Relaxed structures from a DFT study of CH3N adsorbed on Mo(321)

They can include metastable forms and reference structures, such as a clean host or a free molecule. Learned potentials proposed many of the starting structures, and made any amorphous part.

A slab (CH3Mo66N), relaxed in rev-vdW-DF2 with the first 30 atoms held:
71
Lattice="9.9571 0 0 -1.9914 11.1768 0 0 0 25" pbc="T T F"
Mo 0 0 6
Mo 7.966 1.863 6
Mo 5.974 3.726 6
Mo 3.983 5.588 6
Mo 1.991 7.451 6
Mo 0 9.314 6
Mo 2.987 0.532 6.841
Mo 0.996 2.395 6.841
Mo 8.961 4.258 6.841
Mo 6.97 6.121 6.841
Mo 4.978 7.983 6.841
Mo 2.987 9.846 6.841
Mo 5.974 1.065 7.683
Mo 3.983 2.927 7.683
Mo 1.991 4.79 7.683
Mo 0 6.653 7.683
Mo 7.966 8.516 7.683
Mo 5.974 10.379 7.683
Mo 8.961 1.597 8.525
Mo 6.97 3.46 8.525
Mo 4.978 5.322 8.525
Mo 2.987 7.185 8.525
Mo 0.996 9.048 8.525
Mo -0.996 10.911 8.525
Mo 3.983 0.266 9.366
Mo 1.991 2.129 9.366
Mo 0 3.992 9.366
Mo 7.966 5.854 9.366
Mo 5.974 7.717 9.366
Mo 3.983 9.58 9.366
Mo 6.991 0.785 10.223
Mo 5.002 2.642 10.224
Mo 3.009 4.515 10.209
Mo 1.015 6.38 10.214
Mo -0.975 8.244 10.215
Mo 6.99 10.104 10.217
Mo 0.035 1.303 11.074
Mo 8.003 3.165 11.068
Mo 6.014 5.026 11.069
Mo 4.027 6.897 11.059
Mo 2.021 8.759 11.071
Mo 0.035 10.611 11.063
Mo 2.995 1.841 11.904
Mo 1.033 3.71 11.898
Mo -0.963 5.565 11.897
Mo 7.018 7.43 11.911
Mo 5.03 9.293 11.898
Mo 3.01 11.15 11.927
Mo 8.011 0.512 12.777
Mo 5.992 2.358 12.79
Mo 4.024 4.26 12.755
Mo 2.014 6.098 12.763
Mo 0.04 7.981 12.782
Mo 8.013 9.838 12.771
Mo 0.98 1.091 13.476
Mo 8.923 2.962 13.484
Mo 6.937 4.797 13.48
Mo 4.964 6.662 13.486
Mo 2.994 8.453 13.458
Mo 0.977 10.393 13.561
Mo 1.984 3.469 14.228
Mo -0.036 5.302 14.214
Mo 7.969 7.152 14.217
Mo 5.935 9.047 14.223
Mo 3.915 10.792 14.246
Mo 3.889 1.703 14.265
N 2.138 11.11 15.276
C 1.762 10.695 16.633
H 2.062 9.651 16.825
H 0.672 10.774 16.782
H 4.247 0.161 17.382

A slab (CH3Mo66N), relaxed in rev-vdW-DF2 with the first 30 atoms held:
71
Lattice="9.9571 0 0 -1.9914 11.1768 0 0 0 25" pbc="T T F"
Mo 0 0 6
Mo 7.966 1.863 6
Mo 5.974 3.726 6
Mo 3.983 5.588 6
Mo 1.991 7.451 6
Mo 0 9.314 6
Mo 2.987 0.532 6.841
Mo 0.996 2.395 6.841
Mo 8.961 4.258 6.841
Mo 6.97 6.121 6.841
Mo 4.978 7.983 6.841
Mo 2.987 9.846 6.841
Mo 5.974 1.065 7.683
Mo 3.983 2.927 7.683
Mo 1.991 4.79 7.683
Mo 0 6.653 7.683
Mo 7.966 8.516 7.683
Mo 5.974 10.379 7.683
Mo 8.961 1.597 8.525
Mo 6.97 3.46 8.525
Mo 4.978 5.322 8.525
Mo 2.987 7.185 8.525
Mo 0.996 9.048 8.525
Mo -0.996 10.911 8.525
Mo 3.983 0.266 9.366
Mo 1.991 2.129 9.366
Mo 0 3.992 9.366
Mo 7.966 5.854 9.366
Mo 5.974 7.717 9.366
Mo 3.983 9.58 9.366
Mo 6.977 0.801 10.219
Mo 5.007 2.648 10.221
Mo 3.011 4.521 10.22
Mo 1.021 6.378 10.216
Mo -0.972 8.246 10.214
Mo 6.992 10.103 10.208
Mo 0.042 1.302 11.054
Mo 8.004 3.163 11.068
Mo 6.012 5.014 11.075
Mo 4.022 6.89 11.068
Mo 2.038 8.757 11.074
Mo 0.047 10.622 11.073
Mo 3.008 1.869 11.888
Mo 1.021 3.707 11.906
Mo -0.961 5.578 11.895
Mo 7.005 7.431 11.902
Mo 5.015 9.284 11.896
Mo 3.019 11.171 11.93
Mo 8.036 0.493 12.731
Mo 4.003 4.234 12.777
Mo 2.007 6.124 12.773
Mo 0.025 7.972 12.769
Mo 7.996 9.825 12.769
Mo 6.017 2.391 12.893
Mo 0.948 1.073 13.484
Mo 8.953 2.951 13.463
Mo 6.963 4.815 13.476
Mo 4.947 6.682 13.48
Mo 2.977 8.507 13.492
Mo 0.982 10.407 13.481
Mo 1.945 3.433 14.243
Mo -0.033 5.315 14.218
Mo 7.953 7.149 14.217
Mo 5.944 9.037 14.229
Mo 4.037 10.916 14.215
Mo 3.793 1.641 14.282
N 5.718 1.646 14.946
H 7.398 2.125 16.153
C 6.298 2.227 16.158
H 6.056 3.303 16.229
H 5.909 1.722 17.06

A slab (CH3Mo66N), relaxed in rev-vdW-DF2 with the first 30 atoms held:
71
Lattice="9.9571 0 0 -1.9914 11.1768 0 0 0 25" pbc="T T F"
Mo 0 0 6
Mo 7.966 1.863 6
Mo 5.974 3.726 6
Mo 3.983 5.588 6
Mo 1.991 7.451 6
Mo 0 9.314 6
Mo 2.987 0.532 6.841
Mo 0.996 2.395 6.841
Mo 8.961 4.258 6.841
Mo 6.97 6.121 6.841
Mo 4.978 7.983 6.841
Mo 2.987 9.846 6.841
Mo 5.974 1.065 7.683
Mo 3.983 2.927 7.683
Mo 1.991 4.79 7.683
Mo 0 6.653 7.683
Mo 7.966 8.516 7.683
Mo 5.974 10.379 7.683
Mo 8.961 1.597 8.525
Mo 6.97 3.46 8.525
Mo 4.978 5.322 8.525
Mo 2.987 7.185 8.525
Mo 0.996 9.048 8.525
Mo -0.996 10.911 8.525
Mo 3.983 0.266 9.366
Mo 1.991 2.129 9.366
Mo 0 3.992 9.366
Mo 7.966 5.854 9.366
Mo 5.974 7.717 9.366
Mo 3.983 9.58 9.366
Mo 6.99 0.79 10.217
Mo 4.999 2.648 10.223
Mo 3.01 4.505 10.224
Mo 1.017 6.378 10.209
Mo -0.976 8.243 10.214
Mo 6.991 10.107 10.215
Mo 0.035 1.298 11.063
Mo 8.001 3.166 11.073
Mo 6.012 5.028 11.068
Mo 4.023 6.889 11.069
Mo 2.035 8.76 11.059
Mo 0.03 10.622 11.071
Mo 3.01 1.837 11.927
Mo 1.004 3.704 11.904
Mo -0.959 5.573 11.898
Mo 7.003 7.427 11.897
Mo 5.026 9.293 11.911
Mo 3.038 11.156 11.899
Mo 8.013 0.524 12.771
Mo 6.02 2.374 12.777
Mo 4.001 4.221 12.791
Mo 2.032 6.123 12.755
Mo 0.022 7.96 12.763
Mo 8.006 9.844 12.782
Mo 8.945 2.955 13.476
Mo 6.932 4.825 13.484
Mo 4.946 6.66 13.48
Mo 2.973 8.525 13.486
Mo 1.003 10.316 13.458
Mo 0.977 1.079 13.561
Mo 3.915 1.478 14.246
Mo -0.007 5.332 14.228
Mo 7.929 7.165 14.214
Mo 5.977 9.015 14.217
Mo 3.944 10.91 14.223
Mo 1.897 3.565 14.265
N 2.137 1.796 15.275
C 1.762 1.379 16.632
H 2.075 0.34 16.829
H 0.67 1.443 16.777
H 2.243 2.031 17.381

A slab (CH3Mo66N), relaxed in rev-vdW-DF2 with the first 30 atoms held:
71
Lattice="9.9571 0 0 -1.9914 11.1768 0 0 0 25" pbc="T T F"
Mo 0 0 6
Mo 7.966 1.863 6
Mo 5.974 3.726 6
Mo 3.983 5.588 6
Mo 1.991 7.451 6
Mo 0 9.314 6
Mo 2.987 0.532 6.841
Mo 0.996 2.395 6.841
Mo 8.961 4.258 6.841
Mo 6.97 6.121 6.841
Mo 4.978 7.983 6.841
Mo 2.987 9.846 6.841
Mo 5.974 1.065 7.683
Mo 3.983 2.927 7.683
Mo 1.991 4.79 7.683
Mo 0 6.653 7.683
Mo 7.966 8.516 7.683
Mo 5.974 10.379 7.683
Mo 8.961 1.597 8.525
Mo 6.97 3.46 8.525
Mo 4.978 5.322 8.525
Mo 2.987 7.185 8.525
Mo 0.996 9.048 8.525
Mo -0.996 10.911 8.525
Mo 3.983 0.266 9.366
Mo 1.991 2.129 9.366
Mo 0 3.992 9.366
Mo 7.966 5.854 9.366
Mo 5.974 7.717 9.366
Mo 3.983 9.58 9.366
Mo 6.985 0.789 10.217
Mo 4.997 2.655 10.22
Mo 3.008 4.529 10.214
Mo 1.018 6.382 10.217
Mo -0.972 8.247 10.218
Mo 6.994 10.11 10.219
Mo 0.032 1.304 11.062
Mo 8.005 3.167 11.067
Mo 6.011 5.029 11.07
Mo 4.019 6.892 11.07
Mo 2.032 8.758 11.071
Mo 0.042 10.62 11.074
Mo 2.99 1.873 11.857
Mo 1.031 3.711 11.903
Mo -0.961 5.57 11.901
Mo 7.001 7.437 11.908
Mo 5.011 9.3 11.9
Mo 3.004 11.175 11.928
Mo 7.993 0.513 12.781
Mo 5.993 2.38 12.753
Mo 4.002 4.212 12.776
Mo 2.007 6.104 12.775
Mo 0.018 7.97 12.768
Mo 7.986 9.838 12.773
Mo 1.001 1.103 13.475
Mo 8.935 2.962 13.477
Mo 6.937 4.803 13.471
Mo 4.945 6.678 13.479
Mo 2.962 8.515 13.479
Mo 0.985 10.414 13.459
Mo 2.008 3.405 14.238
Mo -0.038 5.301 14.216
Mo 7.947 7.151 14.208
Mo 5.929 9.039 14.235
Mo 3.96 1.604 14.345
Mo 3.982 10.873 14.321
N 5.231 0.911 15.694
C 5.563 1.367 17.03
H 6.582 1.79 17.047
H 4.865 2.146 17.384
H 5.531 0.528 17.745

A slab (CH3Mo66N), relaxed in rev-vdW-DF2 with the first 30 atoms held:
71
Lattice="9.9571 0 0 -1.9914 11.1768 0 0 0 25" pbc="T T F"
Mo 0 0 6
Mo 7.966 1.863 6
Mo 5.974 3.726 6
Mo 3.983 5.588 6
Mo 1.991 7.451 6
Mo 0 9.314 6
Mo 2.987 0.532 6.841
Mo 0.996 2.395 6.841
Mo 8.961 4.258 6.841
Mo 6.97 6.121 6.841
Mo 4.978 7.983 6.841
Mo 2.987 9.846 6.841
Mo 5.974 1.065 7.683
Mo 3.983 2.927 7.683
Mo 1.991 4.79 7.683
Mo 0 6.653 7.683
Mo 7.966 8.516 7.683
Mo 5.974 10.379 7.683
Mo 8.961 1.597 8.525
Mo 6.97 3.46 8.525
Mo 4.978 5.322 8.525
Mo 2.987 7.185 8.525
Mo 0.996 9.048 8.525
Mo -0.996 10.911 8.525
Mo 3.983 0.266 9.366
Mo 1.991 2.129 9.366
Mo 0 3.992 9.366
Mo 7.966 5.854 9.366
Mo 5.974 7.717 9.366
Mo 3.983 9.58 9.366
Mo 6.991 0.786 10.224
Mo 5.003 2.656 10.206
Mo 3.004 4.519 10.208
Mo 1.015 6.381 10.208
Mo -0.985 8.25 10.225
Mo 6.993 10.097 10.211
Mo 0.036 1.294 11.079
Mo 8.009 3.163 11.067
Mo 6.012 5.029 11.062
Mo 4.018 6.896 11.067
Mo 2.031 8.765 11.076
Mo 0.037 10.616 11.091
Mo 3.032 1.832 11.909
Mo 1.039 3.72 11.891
Mo -0.958 5.553 11.896
Mo 7.009 7.42 11.904
Mo 5.032 9.29 11.909
Mo 3.042 11.158 11.883
Mo 7.999 0.518 12.767
Mo 6.003 2.376 12.773
Mo 4.02 4.237 12.756
Mo 2.026 6.11 12.768
Mo 0.031 7.9 12.757
Mo 7.995 9.827 12.867
Mo 0.992 1.179 13.541
Mo 8.941 2.94 13.488
Mo 6.936 4.814 13.483
Mo 4.939 6.66 13.483
Mo 2.942 8.546 13.491
Mo 0.944 10.361 13.55
Mo 4.002 1.58 14.214
Mo 1.992 3.48 14.224
Mo -0.019 5.276 14.227
Mo 7.939 7.098 14.223
Mo 5.92 8.968 14.225
Mo 3.924 10.892 14.203
N -0.876 10.557 14.532
C -1.121 10.265 15.94
H -0.937 9.194 16.154
H 7.787 10.501 16.204
H -0.459 10.866 16.589
